Relaxed surfaces of Co2PdTa4Se12 (C2/m)

Miller indices refer to the conventional cell with roughly a = 14.0 Å, b = 3.4 Å, c = 19.5 Å, beta = 110.2°. A slab's termination, or an adsorbate's site, needn't be the most stable one. Unless it was free, the lattice is the bulk crystal's, which may come from another functional.

A (20-1) slab (4 Co, 2 Pd, 24 Se and 8 Ta atoms), relaxed in r2SCAN+rVV10:
38
Lattice="3.4114 0 0 1.7057 18.1683 0 0 0 26.6554" pbc="T T F"
Se 1.706 4.239 7.424
Se 3.411 7.114 7.553
Se 3.411 1.295 8.045
Se 1.706 9.962 8.739
Co 3.411 5.113 8.824
Se 1.706 15.984 8.904
Ta 1.706 2.703 9.4
Ta 1.706 7.341 9.415
Se 3.411 13.029 9.558
Pd 1.706 18.117 10.098
Se 1.706 5.074 10.521
Ta 3.411 10.715 10.565
Ta 3.411 15.362 10.758
Se 3.411 8.107 11.218
Co 1.706 12.936 11.247
Se 3.411 2.103 11.262
Se 1.706 16.746 12.142
Se 1.706 10.889 12.427
Se 3.411 13.754 12.68
Se 3.411 4.344 13.976
Se 1.706 7.209 14.229
Se 1.706 1.352 14.513
Co 1.706 5.162 15.408
Se 3.411 9.991 15.437
Se 3.411 15.995 15.394
Ta 3.411 2.736 15.897
Ta 3.411 7.383 16.09
Se 1.706 13.024 16.135
Pd 3.411 18.149 16.557
Se 3.411 5.069 17.098
Ta 1.706 10.757 17.241
Ta 1.706 15.395 17.255
Se 1.706 2.114 17.752
Co 3.411 12.985 17.832
Se 1.706 8.136 17.917
Se 3.411 16.803 18.611
Se 3.411 10.984 19.103
Se 1.706 13.859 19.231

A (40-3) slab (8 Co, 4 Pd, 48 Se and 16 Ta atoms), relaxed in r2SCAN+rVV10:
76
Lattice="3.4114 0 0 1.7057 36.9928 0 0 0 29.8864" pbc="T T F"
Se 1.706 28.709 7.657
Se 1.706 4.599 8.382
Se 3.411 1.603 8.501
Se 1.706 35.025 8.731
Se 3.411 32.011 8.751
Se 3.411 7.406 8.978
Ta 3.411 29.623 9.263
Co 3.411 5.227 9.907
Ta 1.706 2.76 10.078
Pd 1.706 36.91 10.284
Co 1.706 31.648 10.434
Ta 3.411 34.078 10.443
Se 1.706 10.031 10.581
Ta 1.706 7.336 10.853
Se 1.706 29.314 11.112
Se 1.706 19.607 11.493
Se 3.411 22.637 11.453
Se 1.706 4.914 11.576
Se 1.706 15.996 11.709
Se 3.411 1.839 11.803
Se 3.411 12.946 11.861
Se 3.411 32.121 11.994
Se 1.706 35.189 12.055
Se 1.706 25.443 12.155
Ta 3.411 10.501 12.497
Se 3.411 7.818 12.752
Co 1.706 23.22 12.998
Ta 3.411 20.739 13.086
Pd 1.706 17.894 13.258
Ta 3.411 15.058 13.426
Co 1.706 12.583 13.513
Se 3.411 27.969 13.935
Ta 3.411 25.281 14.027
Se 1.706 10.381 14.364
Se 3.411 22.84 14.653
Se 3.411 3.493 14.83
Se 1.706 19.796 14.799
Se 1.706 0.465 14.859
Se 1.706 16.184 15.027
Se 3.411 13.156 15.057
Se 3.411 33.846 15.087
Se 1.706 30.802 15.233
Se 1.706 6.268 15.523
Ta 1.706 28.361 15.859
Se 1.706 25.672 15.952
Co 1.706 4.066 16.374
Ta 3.411 1.591 16.46
Pd 3.411 35.748 16.628
Ta 1.706 32.903 16.8
Co 3.411 30.422 16.888
Se 3.411 8.831 17.135
Ta 3.411 6.148 17.389
Se 3.411 28.199 17.731
Se 3.411 18.453 17.832
Se 1.706 21.52 17.892
Se 3.411 3.703 18.026
Se 3.411 14.81 18.083
Se 1.706 0.653 18.177
Se 1.706 11.735 18.311
Se 1.706 31.005 18.433
Se 3.411 34.035 18.394
Se 3.411 24.328 18.775
Ta 1.706 9.313 19.034
Se 1.706 6.618 19.306
Ta 1.706 19.564 19.443
Co 3.411 21.994 19.452
Pd 3.411 16.732 19.603
Ta 1.706 13.889 19.809
Co 3.411 11.422 19.98
Ta 1.706 24.018 20.623
Se 3.411 9.243 20.908
Se 1.706 21.631 21.136
Se 3.411 18.617 21.155
Se 3.411 15.046 21.385
Se 1.706 12.05 21.505
Se 3.411 24.933 22.229

A (40-1) slab (8 Co, 4 Pd, 48 Se and 16 Ta atoms), relaxed in r2SCAN+rVV10:
76
Lattice="3.4114 0 0 1.7057 36.8544 0 0 0 31.9093" pbc="T T F"
Se 1.706 26.801 7.764
Se 3.411 23.883 8.01
Se 1.706 21.039 9.049
Co 1.706 24.906 9.283
Ta 3.411 27.195 9.597
Ta 3.411 22.642 10.17
Se 3.411 8.798 10.545
Se 1.706 17.737 10.47
Se 1.706 28.649 10.751
Se 1.706 5.938 10.886
Se 3.411 25.185 10.983
Se 1.706 11.799 11.272
Pd 1.706 20.036 11.295
Se 3.411 14.943 11.601
Se 3.411 3.132 11.987
Co 3.411 7.029 12.124
Se 1.706 22.342 12.1
Ta 1.706 9.321 12.347
Ta 3.411 17.433 12.405
Ta 3.411 12.82 12.962
Ta 1.706 4.748 13.086
Co 1.706 15.127 13.284
Se 1.706 19.026 13.539
Se 1.706 36.703 13.459
Se 1.706 7.265 13.804
Se 3.411 10.354 14.013
Se 3.411 27.8 13.954
Pd 3.411 2.167 14.245
Se 1.706 24.974 14.313
Se 1.706 30.768 14.531
Se 3.411 16.167 14.567
Se 3.411 33.915 14.691
Se 1.706 13.294 14.771
Se 3.411 4.485 15.024
Se 3.411 22.165 15.406
Ta 3.411 36.441 15.398
Co 3.411 26.056 15.547
Ta 1.706 28.361 15.74
Ta 3.411 31.86 16.169
Co 1.706 34.165 16.362
Se 3.411 1.202 16.503
Ta 1.706 23.78 16.512
Se 3.411 18.882 16.885
Se 1.706 10.073 17.138
Se 1.706 26.306 17.218
Se 3.411 7.2 17.342
Se 3.411 29.453 17.378
Se 3.411 35.247 17.596
Pd 3.411 21.2 17.664
Se 3.411 13.013 17.896
Se 1.706 32.421 17.956
Se 1.706 16.101 18.105
Se 1.706 4.34 18.37
Se 3.411 23.518 18.45
Co 1.706 8.239 18.625
Ta 1.706 18.619 18.823
Ta 3.411 10.547 18.947
Ta 3.411 5.934 19.504
Ta 1.706 14.045 19.562
Se 1.706 1.024 19.809
Co 3.411 16.338 19.786
Se 3.411 20.235 19.922
Se 3.411 8.424 20.309
Pd 1.706 3.331 20.614
Se 1.706 11.568 20.638
Se 1.706 35.036 20.927
Se 1.706 17.429 21.023
Se 3.411 31.572 21.159
Se 1.706 5.629 21.439
Se 3.411 14.568 21.364
Ta 3.411 0.725 21.739
Ta 1.706 33.026 22.312
Co 3.411 35.315 22.627
Se 1.706 2.328 22.861
Se 1.706 36.338 23.899
Se 3.411 33.42 24.145
